Relaxed structures: amorphous Al64Ti24La12 oxide

A learned potential made each cell by melting and quenching, and DFT then relaxed it at 0 K.

A cell of the glass, with its volume free (Al25La5O63Ti9), relaxed in r2SCAN+rVV10:
102
Lattice="10.5755 0 0 0 10.5755 0 0 0 10.5755" pbc="T T T"
La 1.207 6.063 0.028
O 1.654 1.754 0.058
Ti 3.45 2.23 0.089
O 3.662 6.252 0.188
O 4.316 0.73 0.53
La 6.45 10.123 0.76
Ti 5.389 6.65 0.916
O 9.675 7.415 0.964
Al 0.225 2.512 1.069
O 4.006 3.42 1.309
O 7.836 3.585 1.324
O 10.426 4.31 1.338
La 2.705 9.768 1.268
Al 8.605 5.279 1.493
O 4.936 8.419 1.52
O 6.977 6.141 1.904
O 9.799 1.559 2.246
Ti 9.748 8.742 2.337
O 1.572 2.566 2.425
O 1.947 5.309 2.367
O 0.659 9.724 2.389
O 8.26 9.77 2.42
O 6.63 1.287 2.524
Al 2.854 3.748 2.554
Al 7.157 2.953 2.785
O 4.662 6.457 3.028
Al 0.322 4.769 3.143
O 9.262 5.506 3.163
O 4.385 10.106 3.24
Al 8.389 0.699 3.448
O 2.665 7.94 3.352
Al 4.424 8.296 3.364
O 6.138 4.137 3.488
Al 0.419 1.73 3.623
Al 6.291 5.956 3.628
Al 5.588 0.612 3.84
Al 2.798 6.121 3.818
O 9.932 7.987 3.928
O 3.421 4.283 4.128
O 8.071 2.405 4.209
O 0.03 3.386 4.242
O 7.479 7.157 4.373
O 1.738 0.952 4.503
O 9.781 0.536 4.596
O 4.655 1.936 4.555
O 0.962 5.851 4.581
O 6.981 10.367 4.599
Al 9.113 6.469 4.679
Al 4.991 3.775 4.796
La 1.245 9.223 4.859
O 5.184 8.178 5.012
Al 6.876 8.662 5.134
Al 3.184 1.292 5.347
Al 9.196 3.296 5.277
O 5.634 5.549 5.368
O 3.06 6.498 5.604
O 8.375 4.813 5.655
O 3.432 10.269 6.066
O 9.885 6.895 6.273
Al 9.538 0.591 6.392
Ti 1.17 6.325 6.43
O 5.731 3.468 6.452
Ti 4.614 6.672 6.494
O 9.925 2.327 6.594
O 10.153 9.548 6.614
O 3.034 2.406 6.711
Al 6.933 4.799 6.718
O 7.531 8.643 6.759
O 1.765 8.046 7.141
Al 9.237 8.166 7.31
O 5.397 1.021 7.388
Al 4.619 2.589 7.44
O 0.956 5.084 7.625
O 6.449 6.276 7.63
O 4.801 8.178 7.628
Ti 4.321 9.974 7.619
O 8.45 0.645 7.842
O 3.968 5.491 7.88
La 1.165 2.796 8.164
O 7.591 4.12 8.35
Al 6.527 8.119 8.271
Al 6.809 0.75 8.371
Ti 1.376 9.176 8.587
O 0.474 0.299 8.674
O 8.193 7.488 8.777
O 10.417 8.068 8.786
O 3.064 10.205 8.803
O 6.177 9.794 8.907
O 4.324 2.904 9.117
Al 7.201 5.871 9.273
Al 9.473 0.631 9.357
Ti 4.066 4.876 9.549
O 7.039 1.719 9.834
O 2.273 4.2 9.845
O 9.672 2.334 10.007
Ti 7.972 3.322 9.998
Al 9.206 8.193 10.033
O 6.273 7.456 10.086
O 5.843 5 10.174
O 1.787 8.426 10.228
O 8.564 5.3 10.283
O 8.827 9.88 10.306

A cell of the glass, with its volume free (Al24La4O60Ti9), relaxed in r2SCAN+rVV10:
97
Lattice="10.431 0 0 0 10.431 0 0 0 10.431" pbc="T T T"
O 6.526 6.841 0.139
O 5.178 2.116 0.507
Al 1.339 2.74 0.492
O 3.173 5.224 0.479
O 0.657 6.627 0.528
O 3.581 8.138 0.886
O 5.719 10.124 0.989
Ti 3.152 9.805 1.125
O 8.544 5.272 1.175
O 9.44 0.011 1.302
O 5.468 4.677 1.345
O 10.15 2.721 1.362
La 7.508 8.71 1.429
O 1.332 9.753 1.417
Al 6.913 5.619 1.557
O 2.516 2.699 1.809
Ti 5.523 1.129 2.145
Al 9.516 4.214 2.071
Al 9.132 1.564 2.261
O 7.354 1.801 2.283
Al 0.555 6.755 2.333
La 3.997 6.402 2.386
O 3.782 0.373 2.611
O 6.552 6.924 2.804
Al 0.157 9.825 2.777
O 9.817 8.054 2.918
O 0.169 5.179 3.087
O 1.954 7.192 3.256
O 5.14 2.562 3.411
O 7.063 4.685 3.382
Ti 3.089 2.63 3.494
O 9.063 3.213 3.508
O 9.527 0.579 3.65
Ti 7.021 2.881 3.826
O 3.1 4.4 3.831
O 6.032 10.371 3.78
O 1.335 9.806 4.117
O 3.883 8.426 4.31
O 1.271 2.555 4.457
Ti 6.72 6 4.615
Ti 4.478 10.17 4.596
Ti 0.128 3.926 4.727
Al 9.454 7.836 4.686
Al 2.05 8.268 4.783
O 3.417 1.242 4.943
O 4.785 5.851 5.091
O 8.45 9.193 5.076
O 7.586 1.963 5.213
Al 8.78 0.554 5.306
O 6.37 7.68 5.256
Al 3.063 5.118 5.444
O 8.541 6.442 5.403
O 0.503 7.619 5.571
Ti 1.623 0.648 5.699
Al 4.663 7.57 5.815
O 1.305 5.005 5.854
O 6.576 4.47 6.033
O 2.869 6.954 6.089
Al 6.953 9.099 6.138
O 10.288 0.856 6.189
O 9.497 3.835 6.235
O 5.11 9.388 6.349
O 2.329 9.495 6.338
O 3.772 4.011 6.717
O 7.647 0.176 6.832
Al 1.167 6.5 6.877
Al 7.946 4.023 7.038
Al 5.184 4.982 7.065
O 2.119 1.717 7.18
Al 8.57 6.804 7.186
O 5.199 6.746 7.58
O 7.665 8.237 7.593
Al 6.804 1.347 7.816
Al 3.545 2.528 7.764
O 10.125 6.807 7.939
O 7.751 5.535 8.048
O 5.078 1.638 8.08
O 7.852 2.682 8.096
La 10.398 2.259 8.189
La 3.115 8.627 8.392
O 2.037 6.425 8.503
Al 8.22 9.589 8.665
O 9.51 0.274 8.939
O 5.435 4.633 8.892
Al 6.343 6.214 8.973
O 6.776 0.104 9.164
O 3.198 3.088 9.384
O 1.047 8.928 9.38
Al 10.39 7.57 9.563
Al 5.245 0.71 9.831
O 0.803 4.043 9.838
O 3.653 10.372 9.828
O 8.861 8.387 9.938
O 1.152 1.301 10.019
Al 1.737 5.488 9.96
Al 0.22 10.285 10.298
Ti 4.483 3.916 10.392

A cell of the glass, with its volume free (Al25La5O63Ti9), relaxed in r2SCAN+rVV10:
102
Lattice="10.6266 0 0 0 10.6266 0 0 0 10.6266" pbc="T T T"
Ti 2.236 1.15 0.149
La 8.694 9.948 0.123
Al 9.863 2.308 0.305
Ti 1.055 6.595 0.275
O 3.256 2.639 0.376
Al 6.613 1.909 0.503
O 10.059 7.833 0.48
O 8.317 1.712 0.924
O 5.428 7.535 1.018
O 7.442 5.73 1.078
O 2.519 6.286 1.222
O 10.428 5.635 1.486
La 3.497 8.763 1.518
Ti 8.969 6.949 1.605
O 10.53 2.996 1.717
O 1.99 0.195 1.758
O 5.607 2.156 1.913
O 7.833 8.548 1.949
Al 3.887 3.073 2.006
Al 5.782 6.181 2.065
O 4.723 4.715 2.162
O 9.802 10.435 2.322
O 2.31 3.907 2.475
Al 0.596 4.398 2.571
O 1.321 8.412 2.715
Al 3.136 5.536 2.806
O 5.212 9.904 2.779
Ti 0.743 10.217 3.014
O 4.18 7.017 3.228
Al 6.903 9.435 3.186
Al 5.32 0.996 3.313
O 3.697 1.874 3.355
La 9.216 1.914 3.406
O 6.728 6.11 3.517
O 9.505 7.06 3.455
O 1.464 5.856 3.578
O 7.139 0.523 3.671
O 0.797 1.153 3.997
Ti 0.782 7.482 4.195
O 10.482 4.014 4.286
Al 8.014 6.859 4.387
Al 2.421 1.572 4.55
O 3.472 4.879 4.585
O 7.453 8.519 4.666
O 7.556 2.857 4.835
Al 4.142 7.465 4.943
La 5.772 4.455 4.956
O 0.256 9.205 5.05
O 2.892 0.025 5.248
O 5.292 1.244 5.216
O 2.437 7.903 5.196
Ti 1.851 4.562 5.26
O 5.052 8.904 5.489
O 8.822 0.571 5.638
Al 9.639 4.841 5.643
O 8.118 5.652 5.632
Ti 7.159 1.322 5.706
O 2.171 2.86 5.71
O 0.181 6.227 5.672
O 5.013 6.353 5.973
Al 4.499 10.493 6.144
Al 1.951 9.464 6.273
Al 9.809 9.931 6.348
Ti 6.777 8.772 6.436
O 1.952 5.169 7.029
O 6.271 10.423 7.029
O 8.692 8.742 7.095
O 9.819 3.947 7.18
Al 0.95 6.631 7.217
O 0.684 10.482 7.165
O 7.304 2.445 7.379
O 6.685 7.303 7.534
O 1.61 8.179 7.523
O 3.474 9.852 7.498
O 5.179 4.283 7.578
Al 5.252 6.104 7.734
Al 8.934 2.614 8.001
O 10.112 6.645 8.164
O 9.355 0.976 8.322
Al 5.912 2.867 8.331
O 3.667 6.688 8.341
Al 8.406 7.249 8.27
O 4.684 1.671 8.411
Al 0.44 0.838 8.583
La 2.906 3.83 8.723
Ti 3.115 8.328 8.701
Al 9.949 4.942 8.822
O 1.774 1.897 8.931
O 8.251 5.485 8.976
Al 4.925 0.077 9.203
O 4.959 8.868 9.306
O 5.756 6.009 9.513
O 9.522 3.328 9.561
O 0.963 5.207 9.636
O 7.74 8.094 9.729
O 6.508 3.318 9.987
Al 6.044 7.696 10.031
Al 7.054 5.021 10.136
O 6.358 0.423 10.237
O 2.03 8.137 10.173
O 3.424 10.584 10.228
O 0.19 0.812 10.43

A cell of the glass, with its volume free (Al25La5O63Ti9), relaxed in r2SCAN+rVV10:
102
Lattice="10.6148 0 0 0 10.6148 0 0 0 10.6148" pbc="T T T"
O 7.101 5.03 0.264
La 10.463 5.823 0.439
O 6.153 0.56 0.621
O 10.524 8.385 0.562
O 3.488 1.767 0.659
O 2.276 3.845 0.764
O 2.655 6.63 0.804
O 8.406 2.249 1.012
O 5.55 7.105 1.012
Al 1.723 2.161 1.157
O 8.853 10.035 1.23
Al 7.671 0.69 1.497
Al 7.546 3.859 1.484
Ti 4.976 1.246 1.754
Al 2.515 9.9 1.762
O 5.937 3.149 1.924
Al 2.538 5.161 1.851
O 1.439 0.648 2.131
O 0.371 2.782 2.279
O 8.927 4.622 2.296
O 4.105 10.373 2.312
Ti 10.415 8.955 2.362
O 1.588 8.663 2.648
O 0.987 5.441 2.673
Al 5.629 7.07 2.78
O 6.898 0.974 3.067
O 3.68 5.03 3.115
O 9.669 7.554 3.128
Al 10.376 4.22 3.192
Al 0.215 1.305 3.316
Al 5.098 3.948 3.264
O 6.197 5.467 3.255
O 4.05 2.387 3.517
O 4.27 7.854 3.532
O 6.914 8.059 3.532
O 10.093 10.295 3.647
O 9.272 1.937 4.159
Al 8.367 7.503 4.314
La 2.41 6.972 4.396
Ti 7.398 1.922 4.588
O 1.176 1.701 4.826
O 6.314 3.524 4.762
O 10.486 4.063 4.94
Ti 3.072 1.907 4.951
Al 6.584 5.318 4.993
La 5.433 9.227 5.052
O 3.496 0.194 5.297
Al 10.039 9.832 5.338
O 8.094 6.116 5.365
O 1.037 9.205 5.522
O 6.593 0.755 5.626
O 8.837 8.619 5.63
O 5.322 6.275 5.732
Al 10.165 2.3 5.752
O 2.356 4.705 6
O 3.393 8.386 6.209
Al 0.582 4.827 6.35
O 3.896 2.576 6.435
O 0.878 6.646 6.438
O 9.897 0.488 6.523
O 8.478 2.672 6.468
Ti 2.363 9.841 6.487
O 0.47 2.932 7.262
Ti 3.466 4.179 7.322
O 6.009 8.245 7.32
O 9.788 5.096 7.429
Al 5.149 6.574 7.454
La 8.931 7.117 7.523
O 5.178 4.581 7.628
La 6.066 1.985 7.665
Al 1.897 7.136 7.794
O 2.184 0.599 8.019
Al 9.064 0.213 8.061
Ti 9.041 3.54 8.076
O 3.427 6.327 8.133
O 7.354 10.487 8.133
O 2.007 8.871 8.233
O 4.703 0.082 8.447
Al 1.425 2.092 8.54
O 7.422 4.021 8.478
O 2.702 3.317 8.803
Ti 5.995 9.366 8.777
O 9.141 1.695 8.955
O 6.047 6.396 9.039
O 9.804 9.455 8.99
O 0.715 7.032 9.127
Al 3.214 9.991 9.161
Al 5.998 4.549 9.47
O 4.32 8.543 9.601
O 5.346 2.864 9.652
Al 0.839 8.775 9.689
O 9.844 3.975 9.874
O 8.699 7.036 10.11
O 0.81 1.816 10.242
O 7.074 8.713 10.162
Al 3.744 3.314 10.321
O 4.397 4.985 10.357
Ti 4.107 6.816 10.392
Al 9.737 2.348 10.479
Al 6.968 6.822 10.503
Al 8.846 8.861 10.48
O 2.159 9.724 10.599
